Relaxed structures from a DFT study of these cases:
- bulk polar (Pca21) HfO2; stress-free
- bulk cubic perovskite SrVO3; stress-free
- a shorted capacitor of polar (Pca21) HfO2 (001) between VO2-ended SrVO3(001) electrodes; 8 cation planes thick, cubic perovskite SrVO3 strained to fit the film, abrupt single-domain model

They can include metastable forms, forms that only their symmetry keeps from distorting, and reference structures, such as a clean host or a free molecule. Many lattices were held, and may come from another functional. Learned potentials proposed many of the starting structures, and made any amorphous part.

A periodic stack of film and electrode (16 Hf, 54 O, 6 Sr and 8 V atoms), relaxed in r2SCAN+rVV10 with its third lattice vector free:
84
Lattice="0 5.0118 0 -5.2214 0 0 0.0352 1.3471 35.4332" pbc="T T T"
Hf -0.168 4.891 0.124
O -1.899 0.984 0.65
O -4.506 1.661 0.561
O -1.255 3.554 1.243
O -3.831 3.992 1.224
Hf -5.03 2.586 2.481
Hf -2.432 4.948 2.497
O -0.645 0.862 3.112
O -3.287 1.636 3.157
O -1.361 3.548 3.737
O -3.976 3.975 3.731
Hf -2.779 2.61 5.013
Hf -0.162 4.921 5.011
O -1.93 0.877 5.634
O -4.546 1.644 5.65
O -1.236 3.555 6.257
O -3.847 3.986 6.253
Hf -5.043 2.608 7.527
Hf -2.432 4.934 7.524
O -0.666 0.88 8.155
O -3.272 1.654 8.153
O -1.365 3.557 8.771
O -3.975 3.991 8.769
Hf -2.783 2.613 10.039
Hf -0.172 4.935 10.038
O -4.561 1.666 10.649
O -1.949 0.871 10.652
O -1.244 3.553 11.288
O -3.855 3.996 11.288
Hf -5.037 2.613 12.545
Hf -2.426 4.937 12.545
O -0.628 0.844 13.114
O -3.238 1.695 13.111
O -1.343 3.541 13.805
O -3.954 4.009 13.808
Hf -2.792 2.602 15.028
Hf -0.183 4.946 15.031
O -2.051 0.756 15.462
O -4.659 1.78 15.461
O -1.285 3.513 16.322
O -3.895 4.031 16.332
Hf -5.023 2.572 17.433
Hf -2.406 4.969 17.437
O -0.435 5.638 17.548
O -3.045 1.907 17.559
O -1.196 3.47 18.938
O -3.797 4.098 18.975
V -2.835 2.461 19.462
V -0.22 5.089 19.469
O -1.837 0.932 19.593
O -4.461 1.622 19.582
O -2.821 2.617 21.429
O -0.2 4.868 21.372
Sr -0.29 2.462 21.577
Sr -2.906 5.034 21.551
O -1.68 1.08 23.438
O -4.297 1.384 23.446
V -2.84 2.498 23.413
O -4.001 3.891 23.546
O -1.381 3.592 23.553
V -0.229 4.99 23.592
O -2.819 2.44 25.503
Sr -0.213 2.498 25.539
Sr -2.829 4.98 25.49
O -0.22 5.039 25.518
V -2.812 2.487 27.324
O -1.736 3.947 27.524
O -4.294 3.516 27.553
O -3.894 6.053 27.618
O -1.327 1.472 27.683
V -0.203 4.981 27.696
O -0.191 4.892 29.474
Sr -2.775 5.041 29.64
Sr -0.163 2.424 29.913
O -2.78 2.777 30.36
O -4.101 5.973 31.713
O -1.451 5.977 31.728
V -2.778 2.074 32.02
O -0.163 3.506 32.201
V -0.163 5.048 32.755
O -2.79 2.956 33.463
O -4.167 5.299 34.146
O -1.384 5.246 34.157
Hf -2.74 4.024 35.285
